Relaxed structures: amorphous Hf76Y18La6 oxide

A learned potential made each cell by melting and quenching, and DFT then relaxed it at 0 K.

A cell of the glass, with its volume free (Hf26La2O64Y6), relaxed in r2SCAN+rVV10:
98
Lattice="10.7761 0 0 0 10.7761 0 0 0 10.7761" pbc="T T T"
O 4.494 10.508 0.232
Hf 6.912 4.808 0.383
O 6.743 7.009 0.447
Hf 9.423 9.312 0.413
O 9.334 0.539 0.491
O 6.855 1.049 0.698
O 0.46 2.816 0.719
Y 4.266 6.93 0.725
Y 2.32 10.038 0.691
O 8.874 5.317 1.001
Hf 6.174 9.927 1.145
O 9.932 7.537 1.413
O 0.317 9.893 1.37
O 6.006 3.353 1.558
O 2.381 7.854 1.579
O 1.113 5.251 1.706
Hf 2.239 3.209 1.78
O 8.001 9.095 1.941
O 2.467 1.144 2.061
O 8.899 2.738 2.055
Hf 8.078 7.022 2.131
Hf 10.102 4.243 2.193
O 5.206 8.411 2.193
Y 10.594 1.078 2.318
O 6.638 5.589 2.406
Hf 7.215 1.835 2.629
O 3.718 5.657 2.579
O 5.626 0.454 2.837
O 3.893 3 2.978
Hf 1.935 6.591 3.126
O 0.795 3.024 3.221
O 8.575 0.533 3.295
Hf 5.26 4.496 3.376
Hf 3.911 1.071 3.758
O 9.481 5.012 3.936
O 8.108 7.538 4.049
O 6.896 3.246 4.129
Hf 4.792 8.246 4.108
Y 9.31 9.481 4.114
O 3.453 9.93 4.142
O 0.567 10.449 4.122
O 0.505 7.761 4.323
O 2.995 7.553 4.611
O 1.465 5.256 4.725
O 5.563 6.407 4.785
Hf 1.757 9.248 5.134
O 9.83 2.308 5.198
O 2.662 1.807 5.298
Hf 8.462 3.839 5.267
O 4.512 4.042 5.33
O 6.191 9.01 5.276
Y 1.021 3.203 5.455
O 5.146 1.221 5.551
Hf 0.212 6.336 5.876
Hf 7.372 7.415 5.94
O 8.905 10.361 6.101
O 7.443 5.31 6.337
O 9.402 7.544 6.279
Hf 4.033 2.473 6.633
O 10.096 4.647 6.649
Hf 5.329 5.353 6.622
O 0.666 9.833 6.845
O 3.252 9.363 6.936
Hf 9.565 1.286 6.96
O 8.151 2.809 7.071
La 5.744 10.344 7.16
O 1.228 7.262 7.25
O 0.755 1.607 7.423
O 5.835 7.174 7.359
O 3.599 5.97 7.469
O 7.688 8.634 7.704
Hf 9.732 9.008 7.701
O 2.326 3.481 7.905
O 3.85 1.001 8.046
O 5.015 3.776 7.971
Hf 2.035 0.034 8.09
Hf 3.021 7.784 8.244
Hf 8.863 4.294 8.455
O 9.29 10.748 8.622
O 6.509 0.973 8.782
O 9.727 2.415 8.948
Hf 3.456 4.735 9.086
O 7.712 5.807 9.147
Hf 6.734 7.635 9.248
Hf 0.914 2.761 9.429
O 10.658 4.735 9.388
O 2.047 9.191 9.358
O 4.732 8.019 9.509
O 9.994 8.169 9.541
O 1.732 0.952 9.863
Hf 8.199 1.293 9.857
O 7.595 3.313 9.941
O 2.526 6.39 9.861
La 4.949 1.877 10.24
O 7.334 9.395 10.26
O 5.021 5.103 10.367
O 2.801 3.431 10.561
Y 0.366 6.502 10.601

A cell of the glass, with its volume free (Hf26La2O64Y6), relaxed in r2SCAN+rVV10:
98
Lattice="10.6503 0 0 0 10.6503 0 0 0 10.6503" pbc="T T T"
O 1.844 7.998 0.159
Hf 0.386 9.386 0.186
O 2.985 5.403 0.298
O 0.307 3.706 0.41
O 5.866 5.157 0.391
O 9.802 7.826 0.449
Y 3.878 0.615 0.815
O 5.863 10.197 0.883
Hf 4.402 3.852 0.966
Y 0.518 5.828 0.958
O 1.559 0.151 1.421
Hf 3.369 7.338 1.426
La 7.438 1.301 1.522
Y 7.877 6.954 1.535
Hf 0.667 2.098 1.559
O 2.568 2.875 1.626
O 3.462 9.303 2.092
O 5.146 2.07 2.191
O 5.07 7.221 2.489
O 9.737 0.852 2.636
O 1.939 6.23 2.555
O 0.253 8.846 2.632
O 7.758 8.971 2.581
O 9.742 6.13 2.759
O 4.574 4.415 2.911
O 7.675 3.248 3.11
O 0.062 3.356 3.121
O 7.141 5.802 3.244
La 5.471 9.374 3.445
Hf 1.942 9.993 3.391
Hf 9.257 9.714 3.581
Y 2.262 3.959 3.716
O 1.857 1.397 3.784
Hf 8.787 4.722 3.894
O 6.448 0.78 4.004
Hf 5.864 2.766 4.009
Hf 5.278 5.929 4.049
Hf 0.39 7.205 4.07
O 2.264 8.052 4.279
O 3.582 10.269 4.706
Y 10.325 1.767 4.782
O 0.805 5.432 4.936
O 9.391 8.168 4.869
O 0.534 10.174 4.938
O 4.018 2.843 4.977
O 3.463 5.333 5.069
O 8.834 0.058 5.369
O 5.875 4.55 5.462
O 4.898 7.37 5.518
Hf 2.955 1.3 5.646
O 9.422 3.691 5.627
O 8.077 5.83 5.557
O 7.184 2.483 5.666
O 6.515 9.259 5.71
O 1.315 2.788 5.86
Hf 2.652 6.972 5.96
Hf 6.992 0.561 6.073
O 0.739 7.648 6.263
Hf 7.14 7.441 6.5
O 4.963 0.86 6.617
Hf 10.303 9.292 6.641
Hf 4.182 4.245 6.769
Hf 0.381 4.468 6.758
Hf 7.595 4.138 6.856
Y 4.42 9.401 7.107
O 2.347 0.118 7.205
O 2.164 5.375 7.287
O 10.288 0.602 7.49
O 3.179 2.637 7.516
O 8.703 8.19 7.478
O 5.727 3.337 7.738
O 2.989 7.889 7.71
O 6.933 5.857 7.843
O 9.443 5.239 7.873
O 7.248 0.25 8.134
O 5.965 8.196 8.113
O 8.421 2.834 8.215
Hf 1.422 1.448 8.42
O 0.477 3.237 8.405
O 4.296 5.495 8.415
Hf 4.7 1.749 8.572
O 0.008 8.874 8.866
Hf 8.964 1 9.031
Hf 9.458 7.129 9.144
O 4.79 10.422 9.129
Hf 2.62 6.512 9.153
O 0.615 6.133 9.387
Hf 5.813 6.354 9.463
Hf 9.565 3.935 9.609
O 2.892 1.435 9.722
Hf 6.56 9.539 9.723
O 0.23 0.788 10.037
O 7.341 7.66 10.138
O 4.325 7.511 10.248
O 5.194 2.413 10.402
O 8.339 10.312 10.409
O 8.768 2.334 10.618
O 8.898 5.561 10.555

A cell of the glass, with its volume free (Hf26La2O64Y6), relaxed in r2SCAN+rVV10:
98
Lattice="10.7737 0 0 0 10.7737 0 0 0 10.7737" pbc="T T T"
O 3.001 0.666 0.186
O 2.666 8.844 0.202
Hf 6.186 4.334 0.647
O 5.404 6.272 0.574
O 10.706 8.943 0.568
O 2.501 6.3 0.937
O 5.206 8.824 0.993
O 8.585 0.7 1.101
O 8.026 8.721 1.108
Y 1.569 1.899 1.464
Hf 9.444 5.106 1.508
Hf 3.816 10.265 1.573
O 9.823 3.006 1.727
Hf 1.475 7.889 1.685
O 5.545 0.535 1.761
O 7.055 2.792 1.832
O 7.5 5.605 1.844
Hf 6.475 7.414 1.931
O 4.706 3.865 1.995
O 10.598 6.631 2.14
Hf 9.579 9.846 2.08
O 0.108 0.502 2.719
O 2.599 9.267 2.801
O 3.282 1.154 2.866
Hf 8.514 1.919 2.915
Hf 5.388 2.201 2.949
O 1.577 3.544 2.881
O 4.943 6.677 3.111
La 3.238 5.109 3.418
O 1.844 7.172 3.565
O 8.469 10.751 3.647
O 9.626 4.825 3.694
O 10.35 8.829 3.663
O 7.003 7.967 3.794
Hf 10.659 6.707 4.225
O 7.059 2.707 4.31
O 5.537 0.68 4.39
O 9.79 2.001 4.521
Hf 0.362 3.566 4.482
O 4.325 2.898 4.748
Hf 10.396 0.052 4.886
Hf 3.096 1.188 4.934
Hf 2.581 8.603 4.937
Y 6.902 9.814 4.889
Hf 5.48 7.103 5.004
O 4.52 9.094 4.982
O 1.215 5.296 5.052
O 1.622 10.46 5.08
O 3.556 6.682 5.546
O 1.626 2.377 5.609
O 9.164 6.623 5.642
Y 8.21 4.39 5.651
O 6.273 5.536 5.937
O 0.8 7.812 5.909
Hf 5.828 1.929 6.026
O 9.033 9.625 6.068
O 10.274 3.866 6.357
O 4.13 0.645 6.518
O 6.236 8.25 6.573
O 6.699 0.113 6.857
O 7.57 2.539 6.864
O 10.316 0.876 6.977
Hf 9.844 7.888 7.009
Y 2.051 6.185 7.104
O 2.916 8.921 7.228
Hf 4.798 9.581 7.432
Hf 0.641 2.617 7.502
Hf 8.548 0.081 7.783
O 5.115 2.716 7.822
O 8.027 4.809 7.891
Y 6.462 6.481 8.001
O 1.704 4.261 8.219
O 0.147 6.562 8.255
O 2.173 1.48 8.376
O 8.477 7.264 8.41
O 10.119 9.392 8.549
Hf 6.938 3.202 8.697
O 10.036 3.15 8.876
O 5.13 8.086 8.904
O 4.798 0.033 9.135
Hf 9.599 5.225 9.067
O 3.06 6.322 9.108
O 8.034 1.439 9.292
Hf 3.936 1.895 9.345
O 7.719 9.673 9.267
La 1.525 10.216 9.262
O 5.907 4.826 9.407
Hf 2.042 4.887 10.141
Hf 9.048 8.371 10.091
O 5.755 2.402 10.336
Hf 4.09 7.455 10.449
O 0.303 1.133 10.526
O 8.21 3.981 10.496
Hf 9.446 2.212 10.607
O 2.919 3.238 10.625
Y 6.604 0.185 10.674
O 9.127 6.436 10.654
O 0.145 4.673 10.752

A cell of the glass, with its volume free (Hf26La2O64Y6), relaxed in r2SCAN+rVV10:
98
Lattice="10.7265 0 0 0 10.7265 0 0 0 10.7265" pbc="T T T"
O 4.928 9.927 0.018
O 7.398 0.042 0.105
O 4.772 6.961 0.119
O 7.456 8.031 0.118
O 1.786 0.245 0.308
O 5.455 2.138 0.312
O 0.206 3.684 0.43
O 8.286 3.827 0.4
Hf 3.752 1.015 0.616
Hf 6.656 6.193 0.604
O 10.174 6.367 0.649
Hf 7.502 1.997 0.745
O 2.593 7.959 1.128
Hf 0.452 1.665 1.355
O 2.53 2.27 1.631
Hf 9.692 4.635 1.821
O 5.398 5.041 1.815
Y 6.525 9.505 1.792
O 9.129 1.45 1.915
O 2.65 5.179 1.89
Y 0.1 8.207 1.859
Hf 4.047 6.64 2.069
O 7.82 5.702 2.195
O 4.48 0.145 2.436
O 6.016 7.52 2.405
O 6.453 2.468 2.518
O 0.444 0.069 2.723
O 8.831 8.915 2.669
O 0.434 3.31 2.933
Hf 2.414 3.665 3.15
O 8.606 3.643 3.23
O 10.089 6.189 3.211
Hf 6.614 4.309 3.349
O 7.118 0.045 3.437
Hf 9.189 0.093 3.462
O 3.767 7.585 3.795
O 1.08 8.152 3.84
Hf 5.515 1.187 3.892
Y 7.947 7.22 3.902
La 2.664 9.793 3.945
O 3.945 2.571 4.089
O 4.957 5.016 4.564
O 2.167 5.06 4.626
Hf 0.252 6.678 4.905
O 9.025 1.503 5.024
O 7.702 5.197 4.975
Hf 9.363 3.502 5.053
O 6.442 2.549 5.243
O 9.915 9.94 5.174
O 4.797 10.58 5.369
Hf 3.665 6.488 5.468
O 7.14 8.672 5.463
O 0.485 2.679 5.672
O 1.83 0.005 5.782
O 9.352 7.409 5.817
O 10.43 4.988 5.909
Hf 4.686 3.494 5.998
Hf 0.059 0.802 6.261
O 3.424 8.458 6.342
O 1.679 6.624 6.371
O 2.925 2.717 6.541
Hf 5.462 8.973 6.515
Hf 1.534 4.23 6.609
O 5.467 6.848 6.581
Hf 8.757 9.239 6.677
O 8.574 3.358 7.003
O 3.547 5.059 6.962
Hf 7.367 1.706 7.12
Y 7.768 5.565 7.194
Y 3.152 0.768 7.397
O 5.253 1.814 7.384
O 9.049 0.513 7.451
O 5.876 4.274 7.548
O 6.791 10.283 7.517
Hf 1.71 8.137 7.666
O 0.023 9.297 7.682
O 0.987 1.157 8.022
O 8.21 8.209 8.374
O 0.938 4.068 8.46
Hf 4.844 6.022 8.478
O 5.227 8.487 8.601
O 9.199 5.486 8.818
O 3.096 7.045 8.854
O 2.452 9.657 8.867
O 0.685 7.023 8.978
O 7.296 2.27 9.104
Hf 5.204 2.874 9.172
Y 9.662 3.345 9.208
O 6.651 5.863 9.34
O 3.613 1.63 9.414
Hf 6.844 9.411 9.441
Hf 0.483 10.56 9.484
O 4.08 4.491 9.594
Hf 9.596 7.271 9.652
La 1.822 5.217 10.232
Hf 3.592 8.537 10.189
O 10.172 1.338 10.291
O 10.33 9.038 10.539

A cell of the glass, with its volume free (Hf26La2O64Y6), relaxed in r2SCAN+rVV10:
98
Lattice="10.6418 0 0 0 10.6418 0 0 0 10.6418" pbc="T T T"
Hf 5.251 9.463 0.039
O 8.658 1.538 0.103
O 1.237 8.303 0.205
O 8.43 8.899 0.216
Hf 7.512 7.017 0.308
O 10.616 10.495 0.264
O 9.528 4.23 0.357
Hf 7.664 3.153 0.64
O 6.67 5.228 0.957
O 6.074 0.291 1.34
O 2.251 0.831 1.305
Y 0.062 1.896 1.266
O 9.275 6.841 1.31
Hf 10.21 8.699 1.274
Y 4.398 1.731 1.402
O 3.986 3.941 1.354
O 6.37 8.305 1.666
O 4.037 9.404 1.826
Hf 2.492 5.311 1.862
O 4.232 6.431 1.931
O 6.393 2.975 2.331
O 1.121 3.802 2.35
O 8.913 2.894 2.516
Y 9.79 5.104 2.575
O 8.998 10.141 2.568
O 1.08 6.451 2.664
Hf 5.4 4.69 2.786
Hf 7.068 10.116 2.773
O 0.691 9.152 2.909
Hf 4.831 7.935 3.135
Y 2.597 10.337 3.228
O 0.864 1.357 3.489
O 3.498 1.775 3.552
O 3.27 4.658 3.723
O 7.82 4.978 3.717
O 3.027 8.088 4.022
O 6.506 0.964 4.1
Hf 7.564 2.833 4.118
Hf 1.869 3 4.125
O 5.667 6.268 4.121
O 9.633 7.079 4.056
O 6.884 8.615 4.17
Hf 1.02 7.6 4.28
Y 10.221 10.532 4.34
O 4.493 10.123 4.623
O 5.55 3.522 4.652
Hf 7.769 6.766 4.725
O 8.793 1.344 5.054
O 0.201 3.7 5.238
Hf 4.688 1.568 5.252
O 1.487 9.597 5.32
O 1.678 6.245 5.628
Y 4.136 5.157 5.778
O 3.098 3.044 5.854
O 7.987 3.529 6.055
O 9.693 9.038 6.146
Hf 3.514 9.153 6.145
O 4.324 7.308 6.175
O 0.717 1.348 6.423
O 9.128 5.978 6.422
La 7.195 10.114 6.381
O 7.208 7.444 6.545
O 3.391 0.652 6.637
Hf 9.59 2.309 6.638
Hf 0.393 5.175 6.635
O 6.017 1.478 6.843
Hf 0.619 10.027 7.265
O 5.809 5.287 7.419
O 5.131 9.341 7.411
O 2.057 8.611 7.599
Hf 2.387 2.152 7.693
Hf 7.726 4.695 7.687
O 9.149 0.745 7.793
O 1.605 4.074 7.815
Hf 5.571 7.429 7.804
Hf 9.145 7.662 7.765
O 9.734 3.892 8.002
O 7.821 9.002 8.294
O 0.336 6.397 8.4
O 4.034 2.88 8.55
O 3.752 6.432 8.553
O 1.634 0.483 8.681
O 10.292 9.064 8.74
Hf 5.659 1.641 8.871
O 7.198 3.299 8.951
O 8.116 6.295 9.052
Hf 2.11 7.326 9.229
O 6.649 0.046 9.511
Hf 0.382 4.386 9.631
Hf 8.764 10.453 9.611
La 4.703 4.757 9.837
O 5.868 7.621 9.84
O 3.466 8.76 9.902
O 4.144 0.548 10.064
O 1.102 2.681 10.075
Hf 2.125 10.262 10.398
O 1.968 5.515 10.493
O 5.75 2.662 10.617

A cell of the glass, with its volume free (Hf26La2O64Y6), relaxed in r2SCAN+rVV10:
98
Lattice="10.8252 0 0 0 10.8252 0 0 0 10.8252" pbc="T T T"
O 9.215 4.146 0.008
O 6.353 8.034 0.207
O 7.132 10.741 0.187
O 1.084 4.028 0.412
Hf 5.581 1.22 0.514
Hf 2.918 6.323 0.486
Hf 7.21 4.452 0.63
Hf 2.723 2.755 0.724
Hf 10.477 5.678 0.705
Hf 8.906 8.302 1.131
O 10.433 1.646 1.185
O 8.285 6.229 1.401
Y 0.683 10.424 1.444
O 3.601 7.971 1.539
Hf 5.334 8.993 1.564
O 2.493 0.892 1.656
O 4.714 2.564 1.819
O 5.796 5.424 1.785
O 10.541 7.406 1.844
O 5.394 0.041 2.407
O 7.263 8.618 2.424
O 7.697 3.676 2.534
O 10.395 4.72 2.502
O 2.576 5.828 2.506
Hf 9.653 2.747 2.589
O 9.63 9.652 2.592
O 2.499 3.317 2.887
Hf 7.03 6.632 2.94
O 1.723 9.091 3.08
Y 4.394 4.521 3.198
O 8.353 1.403 3.332
Y 3.681 1.156 3.438
Hf 2.972 7.643 3.487
O 5.181 7.658 3.491
Hf 1.085 4.603 3.802
Y 7.789 10.237 3.842
Hf 6.871 2.572 4.14
O 0.076 2.755 4.113
Y 10.617 8.303 4.109
O 8.63 7.032 4.25
O 4.852 2.82 4.524
O 6.489 5.553 4.573
O 1.377 6.684 4.566
O 6.565 0.818 5.078
O 3.987 5.661 5.155
O 10.27 4.945 5.299
O 9.246 9.794 5.44
O 3.767 0.088 5.528
O 7.785 3.489 5.527
O 3.544 8.033 5.507
O 0.986 9.748 5.51
Hf 8.397 5.436 5.642
O 1.798 4.282 5.721
Hf 5.499 7.072 5.693
O 6.437 8.99 5.732
Hf 10.803 3.251 6.426
Hf 2.437 6.187 6.382
O 1.309 1.717 6.456
O 9.484 1.742 6.621
Hf 2.62 9.492 6.595
Hf 5.557 10.786 6.572
Hf 10.746 0.192 6.67
La 3.587 2.948 6.724
O 7.33 6.824 6.733
Hf 8.238 8.811 6.91
O 9.638 7.388 7.448
O 5.271 1.607 7.544
O 1.831 7.762 7.495
O 5.525 4.159 7.575
O 8.665 4.73 7.6
O 4.978 7.056 7.67
O 7.256 10.632 7.809
La 7.378 2.707 7.9
O 3.007 5.005 7.904
O 4.204 9.812 8.059
O 9.758 9.871 8.054
O 1.55 10.45 8.062
O 0.233 3.593 8.356
Hf 8.285 6.374 8.677
O 7.409 8.346 8.793
Hf 4.715 5.33 8.909
Y 0.372 8.315 9.114
Hf 5.395 8.486 9.294
O 9.115 1.603 9.404
Hf 8.446 10.617 9.541
Hf 2.837 0.011 9.663
O 6.723 5.481 9.712
O 4.095 7.106 9.925
O 1.546 1.598 10.105
Hf 10.678 2.736 10.075
O 4.001 1.686 10.202
O 9.495 6.998 10.168
O 1.193 6.617 10.485
O 6.658 2.735 10.572
O 1.731 9.517 10.564
O 4.607 9.998 10.638
O 3.752 4.558 10.702
O 9.798 9.6 10.685
